Relaxed structures: amorphous As30Ge20Sn15Te35

A learned potential made each cell by melting and quenching, and DFT then relaxed it at 0 K.

A cell of the glass, with its volume free (As30Ge20Sn15Te35), relaxed in r2SCAN+rVV10:
100
Lattice="14.4024 0 0 0 14.4024 0 0 0 14.4024" pbc="T T T"
Sn 4.617 5.978 0.285
As 10.703 3.478 0.443
As 2.801 9.599 0.45
Te 6.795 12.818 0.405
Te 0.575 4.354 0.51
Sn 9.037 7.318 0.533
Ge 12.347 9.228 0.652
Ge 6.717 1.624 0.819
As 10.607 14.035 0.823
Te 6.175 8.37 0.869
Ge 1.688 7.092 0.953
Te 6.873 4.324 1.203
Ge 9.259 1.681 1.275
Sn 0.049 12.962 1.601
Ge 8.998 12.43 1.706
Sn 12.596 5.582 1.916
Te 10.099 9.989 1.935
Ge 13.505 2.044 1.991
Te 3.33 11.536 2.154
Ge 2.479 3.652 2.411
Te 14 8.42 2.496
As 5.33 0.728 2.652
Te 12.062 14.047 3.005
Te 1.458 1.157 3.07
Te 9.766 6.389 3.205
Ge 5.774 7.419 3.426
Te 3.144 7.675 3.697
Te 9.04 2.202 3.858
Sn 7.327 4.758 4.17
Ge 7.115 0.413 4.34
Te 6.679 9.738 4.336
As 2.516 10.153 4.267
Te 8.56 12.644 4.254
Te 4.787 2.722 4.363
Te 1.137 4.774 4.523
Te 12.522 2.75 5.366
Te 3.8 13.188 5.354
Ge 4.534 10.717 5.541
Sn 8.68 7.537 5.722
Te 14.281 13.177 5.702
Sn 1.043 2.109 5.922
As 12.313 5.34 5.898
Ge 5.629 0.885 6.338
Te 10.804 9.354 6.276
Te 0.165 8.489 6.442
Sn 2.603 6.449 6.608
As 9.981 5.03 6.689
As 10.545 13.788 6.932
Sn 10.307 2.095 7.238
Te 5.586 6.067 7.544
Sn 1.178 11.163 7.476
As 6.799 12.851 7.485
As 7.663 2.224 7.647
As 6.589 8.488 7.765
Ge 12.803 13.662 7.794
As 4.414 9.791 7.853
As 13.662 5.202 7.977
Ge 11.235 8.063 8.481
As 8.428 11.204 8.546
Te 2.423 4.212 8.733
As 13.686 7.569 8.71
Te 2.117 14.162 8.762
As 13.525 1.415 8.878
As 9.96 5.917 8.935
As 5.031 11.928 8.994
As 7.406 0.263 9.147
Ge 9.545 13.355 9.1
Te 13.302 11.573 9.304
Sn 7.362 4.354 9.449
Ge 11.94 4.537 9.629
As 11.312 2.166 9.687
As 4.633 3.191 9.701
Sn 2.406 7.796 9.909
Ge 6.596 8.657 10.247
Ge 3.404 1.218 10.465
As 6.854 11.11 10.488
Te 10.612 9.603 10.552
As 0.258 0.117 10.669
Te 2.374 10.692 10.866
Te 10.739 13.33 11.432
As 1.427 2.193 11.53
As 4.664 7.787 11.514
Te 8.695 7.867 11.609
Te 8.141 2.361 11.894
As 4.899 14.323 11.899
Te 13.08 4.54 11.957
Sn 7.861 13.493 12.029
As 4.216 3.922 12.057
As 5.858 5.759 12.271
Te 0.935 7.4 12.558
Sn 11.844 1.973 12.774
Ge 5.728 2.06 12.936
Ge 1.171 9.95 13.059
Sn 4.796 10.147 13.069
Te 3.043 13.545 13.544
Ge 8.861 4.646 13.604
Te 13.273 11.217 13.564
Te 11.905 7.038 13.708
As 1.883 1.552 13.866
As 14.012 0.712 14.274

A cell of the glass, with its volume free (As30Ge20Sn15Te35), relaxed in r2SCAN+rVV10:
100
Lattice="14.4247 0 0 0 14.4247 0 0 0 14.4247" pbc="T T T"
Te 6.846 7.661 0.176
Te 0.318 11.553 0.206
Ge 11.062 0.278 0.299
Te 3.495 5.145 0.517
Ge 0.115 8.92 0.536
As 9.975 11.276 0.549
Ge 2.967 11.422 0.618
As 6.39 2.134 0.826
Te 13.624 3.573 0.924
Te 12.24 7.837 0.935
Ge 11.208 2.646 1.023
Te 7.423 11.465 1.065
Ge 4.015 1.398 1.363
As 3.52 9.354 1.961
As 10.707 13.118 2.072
Te 4.215 13.228 2.079
Sn 5.022 6.808 2.406
As 1.471 8.147 2.377
Te 0.196 0.527 2.772
Sn 8.024 13.798 2.777
Sn 1.984 2.882 2.863
Te 9.369 7.046 2.866
Sn 13.703 5.623 3.06
Sn 11.051 9.448 3.095
Te 6.842 4.681 3.289
Te 10.225 2.67 3.431
As 13.602 11.468 3.532
Ge 11.086 5.238 3.846
Te 6.557 9.32 3.98
As 0.568 9.548 4.249
Te 4.19 1.505 4.26
As 1.091 12.947 4.268
Sn 12.47 1.109 4.928
As 4.219 6.166 5.042
Ge 5.042 3.862 5.054
Te 12.897 8.086 5.056
Te 9.065 12.69 5.221
Sn 7.57 6.88 5.3
Sn 3.843 9.703 5.257
Te 13.938 3.607 5.544
As 12.508 11.885 5.715
Te 1.833 6.714 5.783
Te 4.64 12.445 5.975
Te 10.325 5.614 6.293
As 14.309 13.391 6.434
Sn 7.25 10.895 6.486
As 6.328 1.007 6.631
As 6.679 3.484 6.893
Te 2.157 1.37 7.263
Te 10.12 1.642 7.35
As 1.271 10.087 7.412
Sn 12.812 9.698 7.533
As 5.144 8.677 7.601
Te 9.546 8.92 7.607
Ge 12.436 4.559 7.68
Ge 3.193 7.121 8.05
As 3.154 4.614 8.069
Ge 7.999 0.426 8.338
Ge 4.551 1.403 8.308
Ge 3.589 12.165 8.368
As 1.088 12.272 8.418
Te 13.787 6.684 8.689
As 5.296 3.706 8.971
Sn 7.095 7.216 9.046
Te 11.872 12.877 9.146
Te 7.546 12.426 9.345
As 13.381 2.637 9.401
As 2.061 8.939 9.444
Ge 11.482 0.988 9.478
As 4.306 10.026 9.492
Ge 1.232 1.65 9.684
As 9.378 10.36 9.778
Te 10.066 5.411 10.099
As 4.484 14.044 10.065
As 7.681 2.091 10.16
Te 1.827 4.2 10.274
As 7.586 9.122 10.915
As 2.232 14.208 11.09
Ge 9.747 1.403 11.205
Te 4.777 6.751 11.186
Sn 12.611 6.609 11.277
Ge 5.999 1.042 11.608
Sn 0.97 10.545 11.67
Ge 11.653 12.328 11.696
As 4.379 2.889 11.814
Te 12.422 9.85 11.783
Ge 10.573 3.602 11.932
Te 13.265 3.585 11.924
Sn 9.209 7.403 12.285
Ge 6.839 5.849 12.651
Te 4.119 11.137 12.731
As 9.373 12.114 12.659
Te 1.117 7.814 12.82
Te 12.878 14.395 12.832
As 9.096 0.059 13.212
Te 2.665 1.374 13.153
Sn 4.085 8.298 13.616
Ge 5.525 3.954 13.737
As 6.683 0.104 13.843
Te 9.624 4.355 14.226

A cell of the glass, with its volume free (As30Ge20Sn15Te35), relaxed in r2SCAN+rVV10:
100
Lattice="14.4534 0 0 0 14.4534 0 0 0 14.4534" pbc="T T T"
Te 0.778 3.7 0.027
Te 5.171 2.339 0.247
Te 7.14 12.05 0.286
Ge 12.741 4.876 0.354
As 3.346 11.389 0.476
As 2.084 13.544 0.478
Ge 1.487 6.137 0.696
Te 10.149 2.346 1.127
Ge 14.411 12.332 1.123
Ge 12.329 0.974 1.255
Ge 4.315 4.382 1.663
As 6.759 1.031 1.899
Ge 13.285 8.535 1.852
Te 11.153 10.013 1.916
Ge 5.233 11.781 2.044
As 12.383 13.187 2.252
Te 6.734 5.082 2.545
Te 0.743 10.189 2.479
Sn 9.022 8.259 2.588
Te 2.59 0.236 2.815
Te 10.479 5.85 2.941
As 1.61 6.644 3.095
Ge 5.113 13.997 3.096
Te 13.728 2.24 3.22
As 13.6 6.577 3.344
Te 4.292 8.161 3.277
As 6.277 9.908 3.284
Sn 2.15 3.944 3.427
Ge 7.001 2.74 3.709
Te 9.15 13.728 3.664
As 9.35 3.073 4.482
Sn 13.973 14.024 4.469
Te 2.962 11.294 5.009
Sn 6.027 6.595 5.068
Ge 8.932 11.418 5.065
As 13.515 8.132 5.335
As 5.143 2.366 5.351
Ge 10.078 6.469 5.431
As 8.506 8.394 5.354
Ge 5.417 10.498 5.505
As 5.748 14.092 5.495
Ge 12.331 3.12 5.603
Ge 9.427 0.928 5.673
Te 3.856 4.675 5.737
As 8.729 4.584 6.376
Te 1.262 7.234 6.39
Te 11.913 0.568 6.549
As 6.923 12.151 6.479
Ge 3.594 13.376 6.484
Te 1.875 0.87 6.59
As 12.239 6.437 6.608
Te 0.134 3.663 6.913
Te 10.495 11.801 7.237
As 6.394 2.724 7.429
Te 5.058 8.696 7.446
Te 14.312 11.35 7.548
Sn 2.167 9.629 7.624
As 7.915 0.775 7.681
As 10.512 3.804 7.934
Sn 9.526 9.212 7.999
As 11.694 7.73 8.608
Te 7.768 6.862 8.676
As 3.719 12.524 8.784
As 4.522 1.867 8.897
Sn 6.105 11.028 9.071
Sn 1.086 13.775 9.057
As 9.396 1.997 9.3
Ge 10.165 5.905 9.324
Ge 13.816 2.561 9.37
As 5.413 14.093 9.673
As 7.682 3.726 10.039
Te 4.526 5.311 10.068
Te 1.555 8.135 10.092
Sn 13.555 10.202 10.143
Te 12.323 13.213 10.142
Te 13.569 5.121 10.333
Sn 9.417 12.777 10.44
Te 1.648 2.01 10.806
As 5.46 2.983 10.911
Te 9.183 9.878 10.872
Sn 6.705 6.745 11.568
Sn 1.871 4.81 11.718
Te 5.024 9.832 11.716
As 10.149 5.776 11.796
As 11.714 1.991 11.886
Te 1.132 11.77 11.855
Te 4.427 14.296 12.108
As 8.16 4.438 12.337
Ge 12.097 4.338 12.422
Sn 2.328 9.174 12.668
Ge 12.47 13.34 12.742
Sn 9.212 1.503 12.993
Sn 10.346 8.338 13.193
Ge 5.04 11.994 13.214
As 13.405 1.049 13.416
Te 9.993 13.07 13.417
As 13.578 11.299 13.497
Te 13.86 7.388 13.92
Te 3.923 6.167 14.105
Te 7.807 7.828 14.421

A cell of the glass, with its volume free (As30Ge20Sn15Te35), relaxed in r2SCAN+rVV10:
100
Lattice="14.4001 0 0 0 14.4001 0 0 0 14.4001" pbc="T T T"
Ge 1.48 3.517 0.321
Te 8.607 11.139 0.252
Te 3.977 2.243 0.355
Sn 10.699 6.047 0.451
Te 2.507 6.064 0.459
Ge 0.763 9.495 0.475
Te 7.516 0.457 0.745
Ge 11.733 9.028 0.829
Te 1.474 14.267 0.873
Te 13.249 11.34 1.022
Ge 3.232 12.214 1.045
Te 13.802 7.422 1.342
Ge 7.858 7.742 1.277
Sn 10.095 1.874 1.543
Te 5.368 8.627 1.564
Te 12.503 3.933 1.703
Sn 12.49 0.285 1.785
Ge 6.235 4.631 2.075
As 9.508 9.484 2.073
As 2.288 10.245 2.25
Ge 4.322 6.314 2.411
As 8.339 5.738 2.565
Te 5.04 12.838 2.819
Te 10.729 12.639 3.029
Sn 2.973 0.743 3.339
As 5.841 2.462 3.303
Ge 0.344 11.459 3.287
Te 1.36 3.326 3.373
Te 9.863 3.019 4.124
Ge 13.169 3.361 4.25
Sn 4.814 10.335 4.351
Te 7.751 10.396 4.411
Sn 8.246 13.421 4.447
Ge 0.932 13.66 4.428
Te 3.24 7.035 4.715
Te 13.284 9.968 4.914
As 13.238 0.483 4.968
Sn 7.16 7.415 4.997
As 7.582 2.226 5.095
As 4.538 3.437 5.207
Te 13.354 5.984 5.252
As 9.884 7.343 5.413
Sn 12.107 12.606 5.74
Sn 1.722 4.831 5.883
As 6.68 4.399 5.991
As 4.526 1.215 6.363
Te 1.855 12.468 6.607
As 9.629 5.3 6.677
Te 5.751 12.322 6.652
Te 9.657 13.351 6.961
As 13.757 1.655 7.121
As 10.644 9.018 7.138
Sn 1.116 9.314 7.131
Ge 11.954 5.493 7.454
Sn 7.964 10.682 7.739
Ge 13.891 12.571 7.848
Te 6.44 8.003 7.898
As 6.352 1.171 8.082
As 2.849 1.711 8.141
As 11.474 1.983 8.059
Ge 6.215 3.626 8.296
Ge 8.533 6.548 8.522
As 12.221 7.684 8.513
As 3.515 6.506 8.748
As 3.815 3.974 8.834
Te 0.885 6.628 8.927
As 12.736 3.859 9.118
As 0.068 0.092 9.25
Te 13.885 10.418 9.215
Sn 4.749 12.423 9.25
As 10.028 8.262 9.428
Te 3.318 10.04 9.499
As 4.463 0.727 9.769
Ge 12.185 0.525 9.97
Te 7.543 4.769 10.201
Te 10.752 12.742 10.277
As 10.968 4.846 10.61
Te 7.019 11.646 10.677
As 4.053 6.396 11.173
Te 8.211 1.445 11.319
As 4.008 3.906 11.29
Te 1.43 3.247 11.705
Te 0.363 13.041 11.721
Sn 1.411 6.657 11.942
Ge 10.492 2.857 11.984
Sn 4.86 9.649 12.096
As 12.453 1.453 12.301
Ge 9.104 9.836 12.304
Te 1.652 9.589 12.442
Ge 12.322 12.256 12.366
Sn 2.609 0.567 12.481
Te 12.561 5.69 12.503
Te 11.884 9.468 12.542
Ge 8.901 13.626 12.906
Te 8.272 7.36 13.078
Te 4.683 12.319 13.282
Ge 7.399 2.573 13.626
As 11.323 14.16 13.683
As 5.599 4.191 14.049
As 9.523 3.694 14.061

A cell of the glass, with its volume free (As30Ge20Sn15Te35), relaxed in r2SCAN+rVV10:
100
Lattice="14.3602 0 0 0 14.3602 0 0 0 14.3602" pbc="T T T"
Ge 1.706 0.063 0.055
Te 7.328 9.424 0.066
As 10.481 13.072 0.094
As 11.774 4.721 0.153
Te 7.093 13.438 0.216
Te 13.205 13.259 0.401
As 9.03 2.594 0.452
Ge 5.694 1.246 0.575
As 6.234 5.234 0.579
Te 1.903 6.994 0.64
Te 3.437 10.873 0.554
Sn 8.4 6.91 0.878
Ge 12.777 6.828 1.103
As 9.896 0.613 1.688
As 10.632 11.225 1.691
As 6.951 3.08 1.758
Te 3.568 0.663 1.899
As 10.465 3.867 2.066
Ge 8.265 10.742 2.129
As 11.978 1.91 2.237
As 5.775 6.803 2.55
Ge 3.343 7.31 2.846
As 6.866 12.645 2.808
Te 14.165 10.133 2.895
Te 14.193 4.534 3.026
As 11.477 7.783 3.054
Sn 2.627 9.906 3.08
As 3.698 4.07 3.395
As 9.237 6.849 3.474
As 10.884 12.493 3.746
Ge 8.475 9.176 3.996
Sn 13.649 13.023 3.991
Sn 8.743 14.26 4.12
As 5.873 5.008 4.209
As 13.153 6.722 4.444
As 2.499 5.869 4.648
Te 3.23 12.241 4.677
Te 11.956 1.523 4.905
Te 5.722 1.077 5.095
Ge 14.228 2.938 5.145
As 1.669 1.312 5.268
Te 6.224 9.181 5.305
Ge 3.665 2.701 5.424
Te 10.356 10.462 5.382
Ge 5.9 11.877 5.419
Ge 13.548 9.139 5.783
As 4.614 6.219 5.975
As 8.394 3.112 6.136
Ge 12.194 5.786 6.534
Te 1.787 8.552 6.493
Ge 1.961 11.113 6.747
Te 13.759 11.865 6.774
Te 8.349 6.846 6.908
Te 8.88 13.219 6.983
Ge 9.95 4.802 7.152
Te 0 4.502 7.325
As 4.167 4.216 7.379
Sn 1.568 0.334 7.827
Sn 4.899 0.329 7.778
As 9.117 1.369 7.82
Ge 6.583 3.659 7.904
As 5.416 12.093 7.923
Te 12.982 0.796 8.08
Te 12.355 7.928 8.117
Sn 9.57 9.13 8.183
As 3.081 12.002 8.749
As 6.974 1.497 9.045
Te 4.937 8.064 9.028
As 2.754 2.136 9.631
Sn 10.623 13.759 9.591
Te 10.499 4.396 9.717
Ge 7.089 10.821 9.749
Sn 12.999 2.977 9.943
Te 7.314 5.186 10.008
Sn 1.306 6.626 10.045
Ge 3.577 9.986 10.077
As 4.084 0.386 10.82
Te 12.121 11.479 10.931
As 0.719 13.888 10.884
Te 8.868 8.753 10.991
Ge 0.831 1.978 11.107
Te 8.155 12.997 11.1
Sn 7.916 2.617 11.413
Te 3.495 5.227 11.409
Sn 11.675 7.231 11.417
Te 1.486 9.234 11.519
Sn 5.62 7.239 11.721
Te 5.294 10.994 11.754
Te 11.443 1.321 11.982
Te 13.932 5.476 12.058
Ge 13.048 13.623 12.148
As 2.63 13.383 12.339
Ge 9.727 11.061 12.39
Te 5.111 2.226 12.552
Te 9.746 5.584 13.065
Ge 3.488 8.612 13.396
Te 0.83 2.544 13.684
Te 11.927 8.884 13.895
Sn 3.266 4.336 14.198
Sn 0.135 10.489 14.324

A cell of the glass, with its volume free (As30Ge20Sn15Te35), relaxed in r2SCAN+rVV10:
100
Lattice="14.3866 0 0 0 14.3866 0 0 0 14.3866" pbc="T T T"
Ge 11.242 14.325 0.409
As 12.12 3.84 0.458
Te 12.398 8.684 0.547
As 7.393 11.597 0.541
Te 1.469 1.377 0.841
Te 0.86 9.521 0.988
As 3.655 12.048 0.961
As 8.765 2.044 1.114
As 6.527 9.34 1.208
Te 5.091 3.619 1.28
Te 1.13 5.393 1.341
Te 12.585 12.356 1.443
As 11.154 2.008 1.829
Te 9.286 5.755 1.759
Sn 3.073 7.759 1.937
As 4.711 13.988 2.1
As 4.516 10.126 2.311
As 6.818 12.846 2.661
Ge 1.208 3.203 2.776
Sn 12.744 5.955 2.832
Te 9.348 10.005 3.317
Sn 8.093 0.777 3.511
Te 5.073 6.716 3.659
Sn 5.412 2.387 3.932
As 13.41 3.402 3.961
Sn 8.178 7.236 4.128
Te 10.892 14.14 4.164
Te 0.497 14.146 4.322
Sn 6.625 10.667 4.638
As 2.858 3.378 4.658
Te 0.575 7.142 4.721
Te 13.311 10.711 4.879
Ge 12.919 1.276 5.244
Te 10.944 6.718 5.23
Te 7.118 4.376 5.343
As 10.791 10.496 5.476
Ge 2.229 1.191 5.608
Te 3.484 10.647 5.564
As 9.316 2.961 5.74
Te 4.369 14.073 5.664
Sn 0.641 4.585 6.007
Sn 4.247 7.878 6.218
Te 7.691 12.665 6.532
Ge 10.441 12.787 6.545
Ge 0.325 9.145 6.569
Ge 10.401 4.836 6.945
Te 7.073 8.469 6.86
Ge 10.254 8.763 7.323
As 1.194 1.619 7.813
Te 8.988 1.514 7.902
Ge 12.933 1.457 7.867
Te 12.775 4.274 7.981
As 0.929 12.142 7.981
As 4.102 10.851 8.119
Te 5.121 2.324 8.172
Sn 5.093 5.305 8.199
Te 12.809 8.327 8.326
Ge 4.534 13.461 8.338
Te 2.123 5.521 8.434
Te 8.753 5.722 8.843
Sn 7.112 10.867 8.999
Te 10.021 11.019 9.023
As 2.125 14.024 8.983
As 1.994 10.265 9.258
Te 13.135 12.868 9.253
Ge 2.514 3.085 9.553
Ge 9.153 3.342 9.824
Te 7.027 13.647 10.394
Ge 13.206 10.069 10.53
Ge 5.544 2.541 10.742
As 11.054 0.697 10.88
As 11.383 3.13 10.89
Ge 0.398 14.301 10.918
As 10.757 9.426 10.98
Te 4.786 5.02 11.211
Te 0.399 3.914 11.529
Te 0.167 7.733 11.542
Ge 2.778 10.721 11.614
As 7.763 2.659 11.741
Ge 8.781 0.411 11.904
As 5.267 10.645 11.91
Te 3.774 1.082 12.079
As 11.073 6.327 12.186
Te 7.499 7.374 12.231
As 12.54 0.02 12.708
Te 1.427 12.619 12.738
Te 10.084 11.161 12.803
As 10.457 4.08 13.025
Ge 2.005 8.827 13.088
Sn 2.812 3.671 13.407
Ge 5.58 8.693 13.425
Ge 12.717 11.112 13.411
Sn 13.757 2.26 13.494
As 13.19 6.532 13.452
As 3.697 7.16 13.749
As 5.402 12.378 13.655
Sn 7.561 4.484 14.071
Sn 9.678 7.745 14.085
Sn 5.765 0.972 14.287
As 8.792 14.262 14.33
